Relaxed point defects in Bi4As2S3 (P-3m1)

Each is one defect in a periodic cell, named by the atoms that it adds and removes. Nearby atoms may have rearranged, and its site needn't be the most stable one. Unless it was free, the lattice is the bulk crystal's, which may come from another functional.

P in place of one S atom (As14Bi28PS20, charge +1), loosely relaxed in r2SCAN+rVV10:
63
Lattice="8.218 7.117 0 -2.0545 10.6755 0 0 0 16.2386" pbc="T T T"
S 2.13 3.543 0
S 2.103 10.67 0.009
Bi 2.026 5.926 1.827
Bi 4.133 9.45 1.808
Bi 2 13.065 1.798
Bi 6.185 13.063 1.842
Bi -0.027 2.369 1.86
Bi 6.148 5.92 1.855
Bi 0.001 9.497 1.858
As 4.14 4.749 3.426
As 2.072 8.296 3.437
As 0.01 11.872 3.422
As 6.196 15.394 3.432
As 0.035 4.726 3.455
As 6.204 8.282 3.464
As 4.17 11.83 3.485
Bi 0.02 7.084 5.429
Bi 4.118 7.104 5.441
Bi 2.031 10.679 5.437
Bi 6.017 10.757 5.414
Bi 4.115 14.294 5.401
Bi 2.08 3.506 5.602
Bi -2.005 10.714 5.595
S 2.093 5.944 6.828
S 6.178 5.927 6.832
S 0.048 9.449 6.823
S 4.082 9.508 6.791
S 2.13 13.045 6.827
S 6.148 13.064 6.787
P 0.271 2.257 7.289
S 1.486 1.501 8.828
S -0.029 4.823 9.408
S 4.079 4.755 9.425
S 6.067 8.269 9.415
S 6.114 15.406 9.415
S 2.078 8.3 9.459
S 4.14 11.815 9.455
Bi 1.991 3.646 10.721
Bi 8.084 7.101 10.713
Bi -0.032 7.186 10.82
Bi 6.193 10.672 10.798
Bi 4.076 14.199 10.818
Bi 4.08 7.064 10.86
Bi 2.213 10.565 10.905
As 4.078 9.514 12.749
As 0.002 2.348 12.796
As 2.027 5.905 12.778
As 6.2 5.943 12.757
As 0 9.5 12.783
As 6.169 13.042 12.782
As 2.047 13.069 12.767
Bi -0.01 4.71 14.394
Bi 4.132 4.727 14.397
Bi 2.06 8.289 14.429
Bi 0.035 11.857 14.383
Bi 4.11 11.905 14.442
Bi 6.219 15.401 14.415
Bi 6.256 8.271 14.479
S 0.017 0.036 16.168
S 0.02 7.103 16.204
S 4.109 7.134 16.214
S 6.14 10.639 16.176
S 4.132 14.22 16.211

P in place of one S atom (As32Bi64PS47, charge -1), relaxed in r2SCAN+rVV10:
144
Lattice="0 0 16.2386 16.436 0 0 8.218 14.234 0" pbc="T T T"
S 0.004 0.005 0.001
S 8.222 0.003 0
S 12.33 0.003 -0.001
S 2.058 3.56 0
S 14.387 3.56 0
S 16.439 7.119 -0.001
S 14.385 10.677 0.001
S 18.493 10.679 0
Bi 4.107 2.397 1.847
Bi 8.222 2.389 1.831
Bi 12.337 2.398 1.848
Bi 16.441 2.385 1.835
Bi 6.155 5.935 1.843
Bi 10.29 5.933 1.842
Bi 14.377 5.933 1.846
Bi 18.5 5.93 1.847
Bi 8.222 9.514 1.841
Bi 12.326 9.5 1.829
Bi 16.44 9.5 1.824
Bi 20.553 9.498 1.83
Bi 10.263 13.059 1.847
Bi 14.383 13.06 1.825
Bi 18.497 13.061 1.824
Bi 22.617 13.059 1.846
As 2.061 1.183 3.439
As 6.169 1.185 3.432
As 10.276 1.186 3.431
As 14.385 1.185 3.439
As 8.222 4.742 3.44
As 16.442 4.744 3.438
As 4.13 4.753 3.43
As 12.318 4.753 3.433
As 6.166 8.302 3.44
As 10.278 8.299 3.44
As 14.385 8.302 3.432
As 18.497 8.3 3.431
As 8.223 11.842 3.432
As 12.33 11.857 3.432
As 16.441 11.86 3.425
As 20.551 11.858 3.432
Bi 4.104 0.011 5.441
Bi 8.215 0.012 5.422
Bi 12.323 0.008 5.44
Bi 6.138 3.563 5.431
Bi 10.29 3.563 5.43
Bi 8.214 7.127 5.425
Bi 12.34 7.114 5.43
Bi 16.43 7.123 5.441
Bi 20.524 7.111 5.43
Bi 10.265 10.707 5.429
Bi 14.377 10.687 5.421
Bi 18.486 10.682 5.422
Bi 22.601 10.706 5.431
Bi 16.429 0.13 5.531
Bi 14.477 3.504 5.537
Bi 18.379 3.507 5.537
S 4.109 2.349 6.814
S 12.328 2.349 6.813
S 8.219 2.369 6.782
S 6.159 5.926 6.789
S 10.278 5.927 6.789
S 14.399 5.936 6.81
S 18.474 5.933 6.812
S 8.219 9.491 6.788
S 12.33 9.489 6.78
S 16.436 9.492 6.79
S 20.545 9.487 6.78
S 14.389 13.043 6.79
S 18.486 13.041 6.79
S 10.288 13.056 6.808
S 22.585 13.057 6.812
P 16.434 2.374 7.031
S 2.068 1.191 9.455
S 6.175 1.193 9.459
S 10.272 1.192 9.458
S 14.377 1.187 9.457
S 4.116 4.754 9.456
S 8.224 4.755 9.452
S 12.332 4.753 9.455
S 16.444 4.767 9.459
S 6.171 8.31 9.454
S 10.28 8.311 9.453
S 14.389 8.318 9.459
S 18.498 8.317 9.458
S 8.225 11.867 9.455
S 12.339 11.867 9.459
S 16.444 11.871 9.46
S 20.548 11.866 9.458
Bi 2.071 3.558 10.823
Bi 6.178 3.555 10.826
Bi 10.28 3.554 10.825
Bi 14.39 3.557 10.821
Bi 4.123 7.116 10.827
Bi 8.231 7.113 10.826
Bi 12.339 7.116 10.825
Bi 16.449 7.124 10.829
Bi 6.174 10.668 10.826
Bi 10.287 10.668 10.826
Bi 14.395 10.673 10.832
Bi 18.501 10.673 10.832
Bi 8.229 14.224 10.821
Bi 12.345 14.226 10.826
Bi 16.447 14.229 10.833
Bi 20.546 14.224 10.825
As 4.11 2.382 12.808
As 8.22 2.379 12.807
As 12.332 2.381 12.807
As 16.439 2.38 12.805
As 6.164 5.937 12.802
As 10.281 5.936 12.801
As 14.386 5.936 12.807
As 18.493 5.937 12.808
As 8.222 9.503 12.801
As 12.333 9.498 12.805
As 16.439 9.499 12.812
As 20.546 9.498 12.807
As 10.276 13.059 12.807
As 14.383 13.057 12.812
As 18.493 13.055 12.813
As 22.603 13.059 12.807
Bi 2.059 1.179 14.42
Bi 6.166 1.181 14.422
Bi 10.278 1.181 14.421
Bi 14.385 1.179 14.419
Bi 4.117 4.741 14.418
Bi 8.223 4.748 14.429
Bi 12.327 4.739 14.417
Bi 16.44 4.738 14.42
Bi 6.176 8.292 14.428
Bi 10.268 8.291 14.428
Bi 14.384 8.292 14.421
Bi 18.495 8.295 14.421
Bi 8.222 11.851 14.417
Bi 12.328 11.854 14.42
Bi 16.439 11.856 14.418
Bi 20.551 11.856 14.421
S 4.113 0.002 16.237
S 6.175 3.557 16.223
S 10.27 3.553 16.223
S 8.224 7.12 16.19
S 12.33 7.129 16.224
S 20.55 7.131 16.223
S 10.283 10.675 16.224
S 22.596 10.678 16.224

Hf in place of one Bi atom (As14Bi27HfS21, charge +1), relaxed in r2SCAN+rVV10:
63
Lattice="8.218 7.117 0 -2.0545 10.6755 0 0 0 16.2386" pbc="T T T"
S 2.037 3.556 0.037
S 8.193 7.122 0.033
S -0.016 7.144 0.058
S 4.134 7.099 0.055
S 2.061 10.658 0.073
S 6.186 10.693 0.056
S 4.104 14.23 0.075
Bi -0.012 2.396 1.794
Bi 6.143 5.912 1.794
Bi 0.019 9.491 1.803
Bi 4.128 9.465 1.831
Bi 2.02 13.031 1.835
Bi 6.168 13.073 1.832
Bi 2.044 5.927 1.852
As 2.08 8.307 3.447
As 0.002 4.745 3.462
As 4.11 4.722 3.465
As 6.256 8.256 3.48
As -0.055 11.83 3.491
As 4.119 11.848 3.462
As 6.183 15.495 3.485
Hf -2.031 10.672 5.286
Bi 2.114 3.559 5.406
Bi -0.021 7.098 5.406
Bi 4.106 7.161 5.409
Bi 6.159 10.628 5.401
Bi 2.056 10.738 5.403
Bi 4.166 14.252 5.403
S 0.022 2.089 6.598
S 6.414 6.052 6.602
S -0.213 9.608 6.595
S 2.082 5.958 6.776
S 4.088 9.509 6.785
S 6.191 13.01 6.776
S 2.095 13.087 6.792
S -0.026 4.725 9.448
S 4.098 4.76 9.442
S 1.999 8.32 9.442
S 6.136 8.31 9.444
S 6.138 15.419 9.44
S -0.027 11.866 9.453
S 4.083 11.865 9.458
Bi 2.04 3.563 10.804
Bi -0.026 7.115 10.797
Bi 4.082 7.123 10.797
Bi 8.198 7.12 10.792
Bi 2.033 10.681 10.812
Bi 6.141 10.672 10.814
Bi 4.096 14.238 10.812
As -0.007 2.384 12.828
As 2.048 5.941 12.825
As 6.143 5.945 12.822
As -0.015 9.493 12.832
As 4.092 9.501 12.832
As 2.043 13.057 12.833
As 6.147 13.058 12.829
Bi 0.013 4.754 14.427
Bi 4.116 4.755 14.424
Bi 2.058 8.311 14.422
Bi 6.173 8.306 14.434
Bi 0.007 11.873 14.427
Bi 4.12 11.87 14.421
Bi 6.167 15.43 14.431

Hf in place of one Bi atom (As14Bi27HfS21, charge +1), relaxed in HSE06:
63
Lattice="8.218 7.117 0 -2.0545 10.6755 0 0 0 16.2386" pbc="T T T"
S 2.035 3.548 0.036
S 8.191 7.12 0.033
S -0.022 7.148 0.058
S 4.144 7.101 0.053
S 2.059 10.647 0.078
S 6.193 10.698 0.058
S 4.098 14.234 0.08
Bi -0.02 2.399 1.783
Bi 2.042 5.926 1.838
Bi 6.143 5.912 1.778
Bi 0.021 9.489 1.789
Bi 4.124 9.468 1.816
Bi 2.021 13.031 1.82
Bi 6.17 13.07 1.815
As 0.006 4.745 3.426
As 4.108 4.718 3.426
As 2.083 8.302 3.41
As 6.258 8.254 3.446
As 4.121 11.845 3.425
As 6.186 15.493 3.447
As -0.054 11.83 3.454
Hf -2.03 10.668 5.229
Bi 2.123 3.558 5.35
Bi 6.155 10.619 5.346
Bi 2.049 10.751 5.348
Bi 4.175 14.261 5.345
Bi -0.031 7.099 5.357
Bi 4.1 7.17 5.354
S 0.026 2.089 6.511
S 6.413 6.047 6.519
S -0.209 9.608 6.517
S 2.088 5.958 6.688
S 4.088 9.51 6.706
S 6.191 13.008 6.695
S 2.099 13.091 6.712
S -0.03 4.736 9.538
S 4.088 4.754 9.527
S 2.009 8.313 9.527
S 6.134 8.311 9.529
S -0.026 11.866 9.538
S 4.081 11.865 9.535
S 6.136 15.418 9.523
Bi 8.199 7.12 10.842
Bi 2.034 3.562 10.857
Bi -0.021 7.125 10.852
Bi 4.091 7.115 10.855
Bi 2.037 10.677 10.864
Bi 6.142 10.673 10.865
Bi 4.096 14.237 10.863
As -0.009 2.385 12.864
As 2.045 5.943 12.861
As 6.14 5.947 12.859
As -0.019 9.493 12.868
As 4.089 9.504 12.869
As 2.042 13.056 12.869
As 6.143 13.058 12.867
Bi 0.015 4.752 14.441
Bi 4.115 4.758 14.44
Bi 2.06 8.312 14.433
Bi 6.175 8.307 14.45
Bi 0.007 11.873 14.44
Bi 4.119 11.871 14.431
Bi 6.166 15.43 14.445

Hf in place of one Bi atom (As14Bi27HfS21, atomic moments summing to 0.7 μB), relaxed in HSE06:
63
Lattice="8.218 7.117 0 -2.0545 10.6755 0 0 0 16.2386" pbc="T T T"
S 2.047 3.564 0.032
S 8.182 7.122 0.042
S 6.205 10.708 0.049
S -0.031 7.148 0.067
S 4.129 7.101 0.062
S 2.058 10.658 0.083
S 4.105 14.239 0.077
Bi -0.021 2.408 1.78
Bi 2.041 5.929 1.834
Bi 6.144 5.92 1.779
Bi 0.018 9.505 1.791
Bi 4.132 9.483 1.817
Bi 2.017 13.034 1.816
Bi 6.172 13.076 1.807
As 0.001 4.749 3.426
As 4.103 4.722 3.425
As 2.094 8.319 3.4
As 6.272 8.264 3.439
As 4.116 11.849 3.43
As 6.188 15.495 3.435
As -0.048 11.839 3.453
Hf -2.025 10.674 5.227
Bi 2.137 3.56 5.341
Bi -0.028 7.105 5.345
Bi 4.091 7.177 5.331
Bi 6.167 10.624 5.33
Bi 2.063 10.752 5.335
Bi 4.185 14.278 5.335
S 0.028 2.088 6.507
S 6.414 6.058 6.512
S -0.214 9.605 6.511
S 2.096 5.968 6.677
S 4.093 9.514 6.69
S 6.201 13.016 6.682
S 2.113 13.099 6.696
S -0.028 4.737 9.55
S 4.081 4.756 9.538
S 1.991 8.32 9.546
S 6.12 15.422 9.541
S 6.126 8.323 9.554
S -0.029 11.882 9.558
S 4.08 11.878 9.553
Bi 2.039 3.576 10.878
Bi -0.039 7.134 10.868
Bi 4.069 7.124 10.866
Bi 8.187 7.135 10.854
Bi 2.034 10.696 10.872
Bi 6.15 10.69 10.881
Bi 4.088 14.244 10.887
As -0.02 2.386 12.873
As 2.048 5.955 12.869
As 6.145 5.959 12.862
As -0.014 9.501 12.871
As 4.088 9.507 12.87
As 2.029 13.054 12.883
As 6.137 13.061 12.88
Bi 0.011 4.757 14.444
Bi 4.115 4.769 14.439
Bi 2.066 8.329 14.435
Bi 0.002 11.875 14.45
Bi 4.112 11.869 14.435
Bi 6.169 15.446 14.445
Bi 6.174 8.314 14.452

Cd in place of one Bi atom (As14Bi27CdS21, charge +1), relaxed in r2SCAN+rVV10:
63
Lattice="8.218 7.117 0 -2.0545 10.6755 0 0 0 16.2386" pbc="T T T"
S 8.18 7.124 0.019
S 2.07 3.556 0.053
S -0.044 7.184 0.095
S 3.953 14.122 0.141
Bi 2.04 13.198 1.716
Bi -0.053 2.443 1.763
Bi 2.027 6.001 1.799
Bi 6.231 6.031 1.814
Bi 4.103 9.469 1.803
Bi -0.058 9.492 1.925
Bi 6.177 13.138 1.923
As 0.033 4.737 3.416
As 4.153 4.797 3.407
As 6.123 8.341 3.355
As 2.039 8.312 3.458
As 4.128 11.802 3.506
As 6.161 15.49 3.526
As -0.136 11.905 3.62
Bi 6.125 10.773 5.276
S 0.519 1.585 5.394
Bi 2.336 3.757 5.388
Bi 4.251 7.253 5.419
Bi 2.018 10.687 5.448
Bi 0.163 7.072 5.475
Bi 4.119 14.2 5.466
Cd 6.221 17.033 6.123
S 2.204 6.017 6.84
S 4.16 9.556 6.768
S 6.171 13.02 6.771
S 2.104 13.064 6.83
S 6.007 5.806 6.917
S 0.261 9.254 6.953
S -0.054 4.746 9.42
S 6.162 8.351 9.409
S -0.077 11.891 9.413
S 4.062 11.884 9.439
S 6.117 15.443 9.443
S 4.031 4.751 9.479
S 2.058 8.312 9.492
Bi 2.015 3.587 10.848
Bi -0.026 7.142 10.789
Bi 4.102 7.166 10.812
Bi 8.196 7.172 10.797
Bi 2.047 10.744 10.776
Bi 6.158 10.714 10.808
Bi 4.058 14.288 10.797
As -0.054 2.405 12.815
As 6.133 5.946 12.809
As 2.021 5.963 12.801
As -0.046 9.5 12.823
As 4.052 9.5 12.816
As 2.008 13.057 12.799
As 6.129 13.079 12.807
Bi -0.035 4.795 14.377
Bi 4.092 4.798 14.37
Bi 6.149 8.351 14.425
Bi 0.007 11.888 14.434
Bi 4.094 11.868 14.442
Bi 6.174 15.481 14.381
Bi 2.049 8.355 14.454
S 4.084 7.1 16.226
S 1.989 10.725 16.18
S 6.121 10.687 16.216

Cd in place of one Bi atom (As14Bi27CdS21, atomic moments summing to 0.7 μB), loosely relaxed in r2SCAN+rVV10:
63
Lattice="8.218 7.117 0 -2.0545 10.6755 0 0 0 16.2386" pbc="T T T"
S 0.032 7.145 0.016
S 2.116 10.65 0.015
S -1.964 10.655 0.002
Bi -0.029 2.371 1.838
Bi 2.055 5.874 1.804
Bi 6.13 5.912 1.836
Bi -0.05 9.498 1.804
Bi 4.198 9.463 1.869
Bi 2.011 12.994 1.852
Bi 6.137 13.134 1.87
As 0.018 4.74 3.424
As 4.142 4.727 3.445
As 4.151 11.87 3.441
As 6.276 8.231 3.498
As 2.141 8.254 3.475
As -0.001 11.844 3.456
As 6.185 15.503 3.492
Bi 2.014 3.526 5.414
Bi -0.022 7.149 5.427
Bi 3.986 7.14 5.388
Bi 6.186 10.588 5.42
Bi 2.034 10.685 5.401
Bi 4.151 14.154 5.473
Cd -1.954 10.63 5.72
S 0.024 2.336 6.756
S 2.046 5.945 6.782
S 0.108 9.471 6.789
S 4.095 9.481 6.771
S 2.078 13.03 6.788
S 6.21 12.987 6.788
S 6.517 5.733 7.179
S 5.656 15.708 8.84
S 4.037 4.747 9.437
S 6.107 8.372 9.432
S -0.034 11.894 9.437
S 4.073 11.861 9.43
S -0.008 4.772 9.462
S 2.038 8.286 9.463
Bi 8.137 7.163 10.706
Bi 4.019 14.248 10.715
Bi -0.044 7.148 10.772
Bi 4.076 7.127 10.838
Bi 1.984 10.67 10.822
Bi 6.121 10.736 10.824
Bi 2.005 3.57 10.854
As 1.991 5.987 12.743
As -0.001 2.356 12.787
As 6.169 5.939 12.791
As 0.003 9.509 12.793
As 4.113 9.51 12.815
As 2.087 13.081 12.764
As 6.17 13.066 12.809
Bi -0.008 4.736 14.407
Bi 4.105 4.778 14.39
Bi 2.046 8.336 14.439
Bi 6.161 8.296 14.411
Bi 0.032 11.871 14.395
Bi 4.144 11.886 14.446
Bi 6.165 15.426 14.421
S 2.081 3.561 16.217
S 4.144 7.118 16.229
S 6.188 10.685 16.231
S 4.145 14.271 16.204

Cd in place of one Bi atom (As14Bi27CdS21, charge -1), relaxed in r2SCAN+rVV10:
63
Lattice="8.218 7.117 0 -2.0545 10.6755 0 0 0 16.2386" pbc="T T T"
S 6.256 10.618 0.043
S 0.004 0.121 0.054
S 1.958 3.487 0.061
Cd 0.011 2.359 1.708
Bi 2.015 5.903 1.839
Bi 6.156 5.945 1.831
Bi -0.015 9.525 1.829
Bi 4.138 9.47 1.822
Bi 2.035 13.038 1.826
Bi 6.174 13.035 1.827
As 0.008 4.695 3.378
As 4.116 4.73 3.421
As 2.069 8.303 3.417
As 6.2 8.311 3.372
As -0.005 11.874 3.391
As 4.131 11.86 3.416
As 6.167 15.42 3.414
Bi 0.063 7.013 5.333
Bi 4.211 7.195 5.346
Bi 1.974 10.698 5.343
Bi 2.065 3.586 5.417
Bi -2.008 10.687 5.402
Bi 6.166 10.674 5.416
Bi 4.132 14.234 5.421
S 0.011 9.48 6.728
S 4.153 9.496 6.747
S 0.01 2.374 6.775
S 2.082 5.912 6.752
S 6.216 5.943 6.757
S 6.199 13.039 6.769
S 2.064 13.058 6.763
S 2.02 8.301 9.447
S -0.029 4.744 9.455
S 4.088 4.74 9.464
S 6.138 8.303 9.463
S -0.029 11.856 9.464
S 4.078 11.863 9.463
S 6.141 15.424 9.471
Bi -0.002 0.01 10.838
Bi 2.026 3.569 10.829
Bi -0.02 7.122 10.833
Bi 4.088 7.114 10.831
Bi 2.039 10.66 10.831
Bi 6.148 10.66 10.82
Bi 4.088 14.232 10.852
As -0.009 2.38 12.812
As 2.043 5.929 12.81
As 6.137 5.932 12.821
As -0.023 9.494 12.809
As 4.101 9.495 12.808
As 2.047 13.049 12.823
As 6.156 13.06 12.832
Bi 4.13 4.753 14.418
Bi 2.067 8.312 14.433
Bi 4.107 11.873 14.435
Bi 6.165 15.412 14.433
Bi 0.018 4.736 14.469
Bi 6.178 8.319 14.461
Bi -0.006 11.871 14.47
S 0.005 7.112 16.212
S 4.115 7.138 16.211
S 2.041 10.67 16.208
S 4.113 14.215 16.205

One interstitial Li atom (As32Bi64LiS48, charge +1), relaxed in r2SCAN+rVV10:
145
Lattice="0 0 16.2386 16.436 0 0 8.218 14.234 0" pbc="T T T"
S 0 -0.001 0
S 4.127 -0.001 0.001
S 8.218 -0.001 0
S 12.309 0 -0.002
S 2.063 3.571 0.002
S 14.373 3.57 0
S 4.109 7.116 -0.001
S 12.327 7.116 0
S 16.437 7.124 0.001
S 10.281 10.662 -0.001
S 14.389 10.668 0.004
S 18.482 10.667 0.002
Bi 4.156 2.409 1.779
Bi 8.22 2.38 1.825
Bi 12.282 2.409 1.777
Bi 16.436 2.405 1.791
Bi 6.16 5.943 1.826
Bi 10.276 5.942 1.824
Bi 14.379 5.945 1.841
Bi 18.494 5.945 1.842
Bi 8.218 9.449 1.779
Bi 12.331 9.494 1.841
Bi 20.543 9.494 1.842
Bi 10.291 13.047 1.793
Bi 22.581 13.047 1.792
Bi 14.388 13.056 1.84
Bi 18.485 13.057 1.841
Bi 16.437 9.499 1.859
As 2.092 1.202 3.368
As 6.163 1.181 3.434
As 10.276 1.181 3.434
As 14.343 1.201 3.366
As 4.108 4.735 3.435
As 8.217 4.739 3.434
As 12.326 4.735 3.433
As 16.435 4.74 3.433
As 6.167 8.3 3.436
As 10.268 8.298 3.434
As 14.382 8.297 3.447
As 18.489 8.297 3.448
As 8.217 11.814 3.368
As 12.327 11.855 3.432
As 16.436 11.854 3.447
As 20.544 11.855 3.433
Bi 16.429 0.009 5.075
Bi 4.092 0.025 5.405
Bi 8.209 0.007 5.437
Bi 12.328 0.025 5.411
Bi 2.054 3.547 5.41
Bi 14.361 3.549 5.41
Bi 6.157 3.568 5.433
Bi 10.258 3.568 5.434
Bi 8.208 7.121 5.435
Bi 12.317 7.124 5.436
Bi 16.427 7.115 5.439
Bi 20.535 7.124 5.438
Bi 6.174 10.685 5.413
Bi 10.242 10.68 5.409
Bi 14.363 10.687 5.437
Bi 18.49 10.687 5.438
S 16.429 2.261 6.705
S 10.189 13.088 6.704
S 22.685 13.095 6.708
S 4.098 2.363 6.793
S 8.212 2.367 6.801
S 12.326 2.364 6.795
S 6.16 5.923 6.801
S 10.266 5.924 6.801
S 14.371 5.906 6.788
S 18.488 5.907 6.788
S 8.212 9.492 6.797
S 12.304 9.487 6.788
S 16.43 9.484 6.794
S 20.556 9.488 6.79
S 14.363 13.054 6.787
S 18.5 13.054 6.789
Li 8.257 14.199 8.123
S 6.155 1.178 9.449
S 4.097 4.745 9.449
S 8.224 4.749 9.445
S 12.35 4.745 9.45
S 16.442 4.739 9.44
S 14.387 8.309 9.437
S 18.494 8.309 9.438
S 12.329 11.868 9.444
S 16.442 11.865 9.438
S 20.557 11.869 9.445
S 1.97 1.134 9.533
S 14.469 1.142 9.528
S 10.293 1.179 9.45
S 6.165 8.326 9.45
S 10.284 8.326 9.45
S 8.228 11.971 9.539
Bi 6.164 3.544 10.8
Bi 10.29 3.546 10.801
Bi 14.411 3.547 10.826
Bi 18.479 3.55 10.826
Bi 4.119 7.108 10.8
Bi 8.228 7.118 10.799
Bi 12.337 7.108 10.802
Bi 16.445 7.111 10.802
Bi 10.296 10.683 10.831
Bi 14.396 10.664 10.805
Bi 18.496 10.665 10.805
Bi 22.597 10.684 10.831
Bi 12.327 14.207 10.829
Bi 16.446 14.225 10.801
Bi 20.568 14.21 10.83
Bi 8.222 14.228 11.166
As 4.11 2.376 12.805
As 8.218 2.378 12.79
As 12.327 2.376 12.805
As 6.165 5.935 12.791
As 10.273 5.936 12.79
As 14.386 5.933 12.803
As 18.488 5.932 12.802
As 8.219 9.493 12.805
As 12.328 9.497 12.806
As 16.437 9.492 12.804
As 20.546 9.498 12.804
As 14.379 13.051 12.804
As 18.492 13.051 12.804
As 16.437 2.419 12.871
As 10.311 13.032 12.872
As 22.562 13.03 12.871
Bi 2.074 1.185 14.446
Bi 6.169 1.175 14.398
Bi 10.266 1.175 14.397
Bi 14.362 1.186 14.447
Bi 4.111 4.738 14.396
Bi 8.218 4.734 14.38
Bi 12.324 4.738 14.395
Bi 6.161 8.287 14.397
Bi 10.274 8.287 14.398
Bi 14.378 8.288 14.413
Bi 18.493 8.288 14.413
Bi 8.218 11.827 14.447
Bi 16.436 11.853 14.412
Bi 16.436 4.785 14.46
Bi 12.372 11.825 14.461
Bi 20.498 11.825 14.46
S 6.173 3.564 16.235
S 10.265 3.564 16.235
S 8.218 7.107 16.236
S 6.154 10.66 16.237

One interstitial Be atom (As14BeBi28S21, charge +2), loosely relaxed in r2SCAN+rVV10:
64
Lattice="8.218 7.117 0 -2.0545 10.6755 0 0 0 16.2386" pbc="T T T"
S -0.003 0.031 0.024
S 2.087 3.527 0.028
S 0.006 7.097 0.021
S 4.105 7.07 0.029
S 6.133 10.643 0.011
S 4.113 14.198 0.024
S 2.017 10.607 0.062
Bi -0.034 2.302 1.796
Bi 2.049 5.92 1.789
Bi 6.14 5.913 1.794
Bi 0.068 9.495 1.773
Bi 4.113 9.457 1.793
Bi 6.16 13.036 1.775
Bi 2.01 13.087 1.773
As 4.136 4.722 3.418
As 2.057 8.257 3.426
As 6.17 8.276 3.425
As 0.006 11.843 3.384
As 4.146 11.833 3.444
As 0.005 4.751 3.468
As 6.15 15.354 3.466
Bi 0.015 0.014 5.338
Bi 2.102 3.562 5.336
Bi 0.052 6.931 5.35
Bi 2.05 10.648 5.333
Bi 6.003 10.726 5.316
Bi 4.271 14.348 5.334
Bi 4.129 7.112 5.438
S 6.178 13.013 6.749
S 2.095 5.865 6.781
S 6.229 5.948 6.773
S 4.093 9.488 6.769
S 0.315 2.198 6.873
S 0.016 9.796 6.892
S 1.773 12.844 6.905
Be 0.018 11.851 7.574
S 4.08 4.744 9.429
S -0.024 4.756 9.432
S 2.043 8.284 9.428
S 6.123 8.274 9.427
S 4.097 11.834 9.434
S 6.12 15.393 9.43
S -0.032 11.848 9.635
Bi 2.049 3.682 10.848
Bi -0.021 7.141 10.774
Bi 4.093 7.114 10.803
Bi 6.172 10.667 10.776
Bi 4.075 14.203 10.794
Bi 8.081 7.044 10.853
Bi 2.142 10.613 10.861
As -0.02 2.354 12.81
As 2.027 5.923 12.828
As 6.14 5.906 12.821
As -0.012 9.473 12.805
As 4.114 9.479 12.814
As 2.038 13.038 12.794
As 6.148 13.039 12.809
Bi -0.007 4.734 14.408
Bi 4.095 4.729 14.429
Bi 2.066 8.322 14.419
Bi 6.192 8.29 14.431
Bi -0.001 11.856 14.372
Bi 4.125 11.876 14.398
Bi 6.18 15.407 14.408

One interstitial Be atom (As14BeBi28S21), loosely relaxed in r2SCAN+rVV10:
64
Lattice="8.218 7.117 0 -2.0545 10.6755 0 0 0 16.2386" pbc="T T T"
S 4.082 7.12 0.018
S 6.157 10.7 0.046
S 1.79 10.817 0.043
S -1.799 10.873 0.038
S 4.124 14.203 0.049
S 2.062 3.278 0.052
S -0.031 7.097 0.077
Bi 2.058 5.905 1.932
Bi 6.178 5.926 1.908
Bi 4.069 9.457 1.913
Bi 6.165 13.02 1.857
Bi -0.088 2.384 1.959
Bi -0.012 9.389 1.968
Bi 2.122 13.052 1.953
As 0.019 4.77 3.524
As 4.167 4.78 3.5
As 2.08 8.248 3.52
As 6.103 8.271 3.518
As 0.02 11.847 3.514
As 4.148 11.821 3.527
As 6.145 15.375 3.525
Bi 2.056 3.513 5.491
Bi 0.016 7.073 5.527
Bi -2.003 10.62 5.484
Bi 2.095 10.693 5.478
Bi 6.184 10.655 5.514
Bi 4.145 14.205 5.517
Bi 4.132 7.083 5.563
S 0.045 2.328 6.837
S 0.048 9.488 6.832
S 2.051 5.898 6.884
S 6.199 5.911 6.867
S 4.165 9.49 6.856
S 2.068 13.038 6.855
S 6.181 13.021 6.891
S -0.054 4.648 9.373
S 4.047 4.794 9.422
S 2.109 8.344 9.416
S 6.116 8.276 9.424
S -0.035 11.875 9.392
S 4.04 11.896 9.392
S 6.182 15.478 9.359
Bi 0.013 7.131 10.63
Bi 2.006 3.586 10.75
Bi 8.187 7.135 10.735
Bi 2.066 10.714 10.745
Bi 6.116 10.67 10.743
Bi 4.071 14.318 10.712
Bi 4.092 7.145 10.881
As -0.166 2.471 12.741
As -0.068 9.231 12.67
As 2.237 13.196 12.68
As 2.042 5.925 12.828
As 6.161 5.969 12.842
As 4.061 9.498 12.849
As 6.181 13.085 12.845
Bi 0.035 11.839 13.576
Bi 4.141 4.788 14.432
Bi 2.02 8.291 14.422
Bi 4.121 11.937 14.427
Bi -0.017 4.77 14.459
Bi 6.138 8.347 14.454
Bi 6.193 15.425 14.462
Be 0.009 11.881 16.088
